Relaxed surfaces of YNiRh2B (P4/mmm)

Miller indices refer to the conventional cell with roughly a = 4.2 Å, c = 4.0 Å. A slab's termination, or an adsorbate's site, needn't be the most stable one. Unless it was free, the lattice is the bulk crystal's, which may come from another functional.

A (111) slab (6 B, 6 Ni, 12 Rh and 6 Y atoms), relaxed in RPBE:
30
Lattice="5.8529 0 0 0.2653 10.2862 0 0 0 22.5157" pbc="T T F"
B 0.417 10.248 7.908
Y 0.268 3.335 8.81
Y 3.313 8.461 8.803
Rh 1.629 0.781 8.938
Rh 3.18 3.369 8.949
Rh 4.645 5.86 8.889
Rh 0.349 8.531 8.904
Ni 4.6 0.742 8.996
Ni 1.921 5.803 8.965
B 0.381 6.612 9.871
B 3.203 1.704 10.111
Rh 1.871 7.538 11.195
Ni 4.885 7.529 11.197
Ni 1.764 2.441 11.319
Rh 4.778 2.432 11.321
Rh 0.398 4.985 11.258
Y 3.324 4.985 11.258
Y 0.531 10.128 11.258
Rh 3.457 10.128 11.258
B 3.446 8.267 12.404
B 0.415 3.359 12.644
Ni 2.049 9.229 13.52
Rh 0.447 1.439 13.611
Rh 2.004 4.111 13.627
Ni 4.728 4.168 13.55
Rh 3.469 6.601 13.567
Rh 5.02 9.19 13.577
Y 3.336 1.509 13.713
Y 0.528 6.636 13.706
B 0.644 10.009 14.608

A (111) slab with N added as an adsorbate (6 B, 1 N, 6 Ni, 12 Rh and 6 Y atoms), relaxed in RPBE with the first 19 atoms held:
31
Lattice="5.8529 0 0 0.2653 10.2862 0 0 0 22.5157" pbc="T T F"
B 0.417 10.248 6.658
Y 0.268 3.335 7.56
Rh 4.645 5.86 7.639
Y 3.313 8.461 7.553
Ni 4.6 0.742 7.746
Rh 1.629 0.781 7.688
Rh 3.18 3.369 7.699
Ni 1.921 5.803 7.715
Rh 0.349 8.531 7.654
B 0.381 6.612 8.621
B 3.203 1.704 8.861
Rh 1.871 7.538 9.945
Ni 4.885 7.529 9.947
Rh 0.398 4.985 10.008
Y 3.324 4.985 10.008
Y 0.531 10.128 10.008
Rh 3.457 10.128 10.008
Ni 1.764 2.441 10.069
Rh 4.778 2.432 10.071
B 3.467 8.268 11.171
B 0.411 3.344 11.393
Ni 2.082 9.203 12.249
Rh 0.376 1.506 12.32
Ni 4.724 4.154 12.31
Rh 3.482 6.578 12.313
Rh 5.043 9.193 12.303
Rh 1.995 4.131 12.369
Y 0.519 6.658 12.469
Y 3.289 1.438 12.663
B 0.622 9.918 13.583
N 1.555 0.301 13.71

A (111) slab with N added as an adsorbate (6 B, 1 N, 6 Ni, 12 Rh and 6 Y atoms), relaxed in RPBE with the first 19 atoms held:
31
Lattice="5.8529 0 0 0.2653 10.2862 0 0 0 22.5157" pbc="T T F"
B 0.417 10.248 6.658
Y 0.268 3.335 7.56
Rh 4.645 5.86 7.639
Y 3.313 8.461 7.553
Ni 4.6 0.742 7.746
Rh 1.629 0.781 7.688
Rh 3.18 3.369 7.699
Ni 1.921 5.803 7.715
Rh 0.349 8.531 7.654
B 0.381 6.612 8.621
B 3.203 1.704 8.861
Rh 1.871 7.538 9.945
Ni 4.885 7.529 9.947
Rh 0.398 4.985 10.008
Y 3.324 4.985 10.008
Y 0.531 10.128 10.008
Rh 3.457 10.128 10.008
Ni 1.764 2.441 10.069
Rh 4.778 2.432 10.071
B 3.426 8.271 11.173
B 0.445 3.361 11.387
Rh 0.428 1.51 12.316
Ni 4.743 4.165 12.29
Rh 3.471 6.579 12.318
Ni 2.03 9.231 12.305
Rh 4.966 9.154 12.263
Rh 2.026 4.135 12.381
Y 0.553 6.655 12.464
Y 3.366 1.46 12.658
B 0.732 9.955 13.567
N 5.144 0.369 13.773

A (100) slab (2 B, 2 Ni, 4 Rh and 2 Y atoms), relaxed in RPBE with the first 5 atoms held:
10
Lattice="4.0438 0 0 0 4.2314 0 0 0 21.6471" pbc="T T F"
Y 0 0 6.459
Rh 2.022 2.116 6.501
Rh 2.022 0 8.516
Ni 0 2.116 8.516
B 2.022 2.116 8.516
Rh 2.022 2.116 10.635
Y 0 0 10.667
Ni 0 2.116 12.618
Rh 2.022 0 12.679
B 2.022 2.116 12.79

A (100) slab (2 B, 2 Ni, 4 Rh and 2 Y atoms), relaxed in RPBE with the first 5 atoms held:
10
Lattice="4.0438 0 0 0 4.2314 0 0 0 21.6471" pbc="T T F"
B 2.022 2.116 6.365
Rh 2.022 0 6.485
Ni 0 2.116 6.545
Y 0 0 8.516
Rh 2.022 2.116 8.516
B 2.022 2.116 10.609
Rh 2.022 0 10.679
Ni 0 2.116 10.696
Rh 2.022 2.116 12.647
Y 0 0 12.726

A (100) slab with N added as an adsorbate (4 B, 1 N, 4 Ni, 8 Rh and 4 Y atoms), relaxed in RPBE with the first 10 atoms held:
21
Lattice="4.0438 4.2314 0 -4.0438 4.2314 0 0 0 21.6471" pbc="T T F"
B -2.022 2.116 6.365
B 2.022 2.116 6.365
Ni 0 2.116 6.545
Rh -2.022 4.231 6.485
Rh 2.022 4.231 6.485
Ni 0 6.347 6.545
Y 0 0 8.516
Rh -2.022 2.116 8.516
Rh 2.022 2.116 8.516
Y 0 4.231 8.516
Ni 0 2.116 10.538
B -2.009 6.346 10.603
B 2.009 6.346 10.603
Rh -2.022 4.231 10.702
Rh 2.022 4.231 10.702
Ni 0 6.347 10.77
Rh -1.76 2.115 12.623
Rh 1.76 2.115 12.623
Y 0 4.404 12.921
Y 0 8.29 12.922
N 0 2.116 13.596

A (100) slab with N added as an adsorbate (4 B, 1 N, 4 Ni, 8 Rh and 4 Y atoms), relaxed in RPBE with the first 10 atoms held:
21
Lattice="4.0438 4.2314 0 -4.0438 4.2314 0 0 0 21.6471" pbc="T T F"
B -2.022 2.116 6.365
B 2.022 2.116 6.365
Ni 0 2.116 6.545
Rh -2.022 4.231 6.485
Rh 2.022 4.231 6.485
Ni 0 6.347 6.545
Y 0 0 8.516
Rh -2.022 2.116 8.516
Rh 2.022 2.116 8.516
Y 0 4.231 8.516
B 2.022 2.124 10.611
Rh -2.022 4.232 10.591
B 2.022 6.34 10.611
Ni 0 2.116 10.711
Rh 2.022 4.232 10.733
Ni 0 6.347 10.711
Rh -2.022 2.344 12.618
Rh -2.022 6.119 12.618
Y 0.155 4.232 12.939
Y 3.889 4.232 12.939
N -2.022 4.232 13.55
